Relaxed structures from a DFT study of CH2NH adsorbed on Ru/Si-terminated CsCl-type RuSi(110)

They can include metastable forms and reference structures, such as a clean host or a free molecule. Learned potentials proposed many of the starting structures, and made any amorphous part.

A slab (CH3NRu32Si32), relaxed in rev-vdW-DF2 with the first 32 atoms held:
69
Lattice="10.1525 0 0 -3.3842 9.5719 0 0 0 22.5" pbc="T T F"
Ru 0.846 1.196 6
Si 3.384 1.196 6
Ru 5.922 1.196 6
Si 8.46 1.196 6
Si 0 3.59 6
Ru 2.538 3.59 6
Si 5.076 3.59 6
Ru 7.614 3.59 6
Ru -0.846 5.982 6
Si 1.692 5.982 6
Ru 4.23 5.982 6
Si 6.768 5.982 6
Si -1.692 8.375 6
Ru 0.846 8.375 6
Si 3.384 8.375 6
Ru 5.922 8.375 6
Si 0 0 8.072
Ru 2.538 0 8.072
Si 5.076 0 8.072
Ru 7.614 0 8.072
Ru -0.846 2.393 8.072
Si 1.692 2.393 8.072
Ru 4.23 2.393 8.072
Si 6.768 2.393 8.072
Si -1.692 4.786 8.072
Ru 0.846 4.786 8.072
Si 3.384 4.786 8.072
Ru 5.922 4.786 8.072
Ru -2.538 7.179 8.072
Si 0 7.179 8.072
Ru 2.538 7.179 8.072
Si 5.076 7.179 8.072
Ru 0.855 1.205 10.089
Ru 5.91 1.197 10.104
Ru 2.563 3.602 10.131
Ru 7.612 3.595 10.083
Ru -0.855 5.999 10.079
Ru 4.253 5.974 10.117
Ru 0.837 8.384 10.095
Ru 5.924 8.383 10.085
Si 3.393 1.203 10.206
Si 8.46 1.187 10.183
Si -0.01 3.589 10.16
Si 5.091 3.586 10.211
Si 1.675 5.996 10.18
Si 6.79 6.013 10.159
Si -1.689 8.387 10.177
Si 3.382 8.371 10.174
Ru 2.522 0.008 12.133
Ru -0.843 2.386 12.118
Ru 0.776 4.769 12.111
Ru -2.545 7.205 12.117
Ru 2.531 7.195 12.127
Ru 4.226 9.532 12.131
Si 6.825 2.343 12.214
Si 1.68 2.377 12.211
Ru 4.314 2.42 12.188
Ru 5.993 4.746 12.175
Si 5.066 7.124 12.25
Si 5.062 0.037 12.296
Si 8.432 4.775 12.305
Si -0.001 7.168 12.257
Si 6.743 9.567 12.257
Si 3.202 4.852 12.359
N 3.882 3.915 13.774
C 5.156 4.538 14.157
H 3.271 3.591 14.536
H 5 5.498 14.675
H 5.76 3.864 14.779

A slab (CH3NRu32Si32), relaxed in rev-vdW-DF2 with the first 32 atoms held:
69
Lattice="10.1525 0 0 -3.3842 9.5719 0 0 0 22.5" pbc="T T F"
Ru 0.846 1.196 6
Si 3.384 1.196 6
Ru 5.922 1.196 6
Si 8.46 1.196 6
Si 0 3.59 6
Ru 2.538 3.59 6
Si 5.076 3.59 6
Ru 7.614 3.59 6
Ru -0.846 5.982 6
Si 1.692 5.982 6
Ru 4.23 5.982 6
Si 6.768 5.982 6
Si -1.692 8.375 6
Ru 0.846 8.375 6
Si 3.384 8.375 6
Ru 5.922 8.375 6
Si 0 0 8.072
Ru 2.538 0 8.072
Si 5.076 0 8.072
Ru 7.614 0 8.072
Ru -0.846 2.393 8.072
Si 1.692 2.393 8.072
Ru 4.23 2.393 8.072
Si 6.768 2.393 8.072
Si -1.692 4.786 8.072
Ru 0.846 4.786 8.072
Si 3.384 4.786 8.072
Ru 5.922 4.786 8.072
Ru -2.538 7.179 8.072
Si 0 7.179 8.072
Ru 2.538 7.179 8.072
Si 5.076 7.179 8.072
Ru 0.846 1.187 10.07
Ru 5.923 1.188 10.079
Ru 2.534 3.583 10.083
Ru 7.612 3.588 10.068
Ru -0.844 5.987 10.08
Ru 4.22 5.982 10.066
Ru 0.845 8.377 10.098
Si 3.38 1.197 10.17
Si 8.464 1.208 10.175
Si 0.019 3.605 10.159
Si 5.06 3.58 10.156
Si 1.701 5.986 10.169
Si 6.782 5.977 10.186
Si -1.687 8.353 10.22
Si 3.377 8.393 10.209
Ru 5.916 8.366 10.204
Ru 2.53 0.036 12.123
Ru 4.221 2.38 12.117
Ru -0.818 2.454 12.082
Ru 5.889 4.746 12.079
Ru 0.872 4.813 12.12
Ru 2.545 7.165 12.13
Ru 7.559 0.126 12.156
Si 6.771 2.433 12.247
Ru -2.491 7.069 12.173
Si 0.04 0.114 12.258
Si 1.708 2.438 12.31
Si -1.683 4.775 12.258
Si 3.381 4.761 12.327
Si 4.999 7.075 12.268
Si -0.021 7.194 12.267
Si 1.692 9.562 12.279
N 6.075 7.569 13.677
C 5.962 9.015 13.912
H 4.913 9.317 14.207
H 6.064 6.984 14.519
H 6.603 9.38 14.73

A slab (CH3NRu32Si32), relaxed in rev-vdW-DF2 with the first 32 atoms held:
69
Lattice="10.1525 0 0 -3.3842 9.5719 0 0 0 22.5" pbc="T T F"
Ru 0.846 1.196 6
Si 3.384 1.196 6
Ru 5.922 1.196 6
Si 8.46 1.196 6
Si 0 3.59 6
Ru 2.538 3.59 6
Si 5.076 3.59 6
Ru 7.614 3.59 6
Ru -0.846 5.982 6
Si 1.692 5.982 6
Ru 4.23 5.982 6
Si 6.768 5.982 6
Si -1.692 8.375 6
Ru 0.846 8.375 6
Si 3.384 8.375 6
Ru 5.922 8.375 6
Si 0 0 8.072
Ru 2.538 0 8.072
Si 5.076 0 8.072
Ru 7.614 0 8.072
Ru -0.846 2.393 8.072
Si 1.692 2.393 8.072
Ru 4.23 2.393 8.072
Si 6.768 2.393 8.072
Si -1.692 4.786 8.072
Ru 0.846 4.786 8.072
Si 3.384 4.786 8.072
Ru 5.922 4.786 8.072
Ru -2.538 7.179 8.072
Si 0 7.179 8.072
Ru 2.538 7.179 8.072
Si 5.076 7.179 8.072
Ru 0.803 1.229 10.122
Ru 5.921 1.205 10.093
Ru 2.539 3.583 10.094
Ru 7.66 3.56 10.122
Ru -0.853 5.982 10.094
Ru 4.233 5.982 10.082
Ru 0.844 8.378 10.082
Ru 5.931 8.377 10.093
Si 3.387 1.195 10.183
Si 8.452 1.185 10.206
Si 0.007 3.599 10.21
Si 5.072 3.59 10.183
Si 1.694 5.986 10.17
Si 6.766 5.985 10.183
Si -1.69 8.372 10.183
Si 3.38 8.37 10.17
Ru 2.536 0.001 12.116
Ru 4.229 2.392 12.137
Ru 0.864 4.812 12.125
Ru 5.924 4.784 12.116
Ru -2.539 7.178 12.137
Ru 2.536 7.176 12.114
Ru 4.209 9.542 12.121
Si 1.714 2.401 12.229
Si 6.747 2.385 12.224
Si -1.692 4.81 12.229
Si 6.768 9.549 12.225
Ru 9.303 2.389 12.27
Si 3.398 4.798 12.291
Si 0.007 7.196 12.291
Si 5.067 7.159 12.291
Si 1.676 9.557 12.29
N -0.817 2.443 14.37
H -0.268 3.232 14.732
H 8.218 0.841 15.012
C 8.823 1.709 15.29
H 8.979 1.938 16.35

A slab (CH3NRu32Si32), relaxed in rev-vdW-DF2 with the first 32 atoms held:
69
Lattice="10.1525 0 0 -3.3842 9.5719 0 0 0 22.5" pbc="T T F"
Ru 0.846 1.196 6
Si 3.384 1.196 6
Ru 5.922 1.196 6
Si 8.46 1.196 6
Si 0 3.59 6
Ru 2.538 3.59 6
Si 5.076 3.59 6
Ru 7.614 3.59 6
Ru -0.846 5.982 6
Si 1.692 5.982 6
Ru 4.23 5.982 6
Si 6.768 5.982 6
Si -1.692 8.375 6
Ru 0.846 8.375 6
Si 3.384 8.375 6
Ru 5.922 8.375 6
Si 0 0 8.072
Ru 2.538 0 8.072
Si 5.076 0 8.072
Ru 7.614 0 8.072
Ru -0.846 2.393 8.072
Si 1.692 2.393 8.072
Ru 4.23 2.393 8.072
Si 6.768 2.393 8.072
Si -1.692 4.786 8.072
Ru 0.846 4.786 8.072
Si 3.384 4.786 8.072
Ru 5.922 4.786 8.072
Ru -2.538 7.179 8.072
Si 0 7.179 8.072
Ru 2.538 7.179 8.072
Si 5.076 7.179 8.072
Ru 0.861 1.196 10.1
Ru 5.922 1.197 10.085
Ru 2.509 3.615 10.109
Ru 7.617 3.58 10.079
Ru -0.856 5.976 10.11
Ru 4.223 6.002 10.076
Ru 0.851 8.384 10.074
Ru 5.964 8.36 10.117
Si 3.38 1.191 10.177
Si 8.462 1.192 10.167
Si 0.006 3.587 10.224
Si 5.061 3.574 10.159
Si 1.703 5.983 10.193
Si 6.766 5.977 10.193
Si -1.702 8.374 10.211
Si 3.39 8.385 10.174
Ru 7.63 0.009 12.115
Ru 9.292 2.348 12.129
Ru 4.206 2.38 12.114
Ru 5.853 4.752 12.084
Si 0.04 7.233 12.107
Ru 2.555 7.217 12.121
Ru -0.818 9.562 12.14
Ru 0.818 4.858 12.213
Ru 7.601 7.107 12.193
Si 5.12 0.051 12.312
Si 1.673 2.417 12.263
Si 6.734 2.372 12.32
Si 8.342 4.608 12.329
Si 3.322 4.782 12.283
Si 5.079 7.183 12.251
Si -3.358 9.505 12.29
N -1.626 5.656 13.786
C -0.179 5.521 14.09
H 7.894 5.59 14.591
H 0.22 6.409 14.605
H -0.003 4.635 14.722
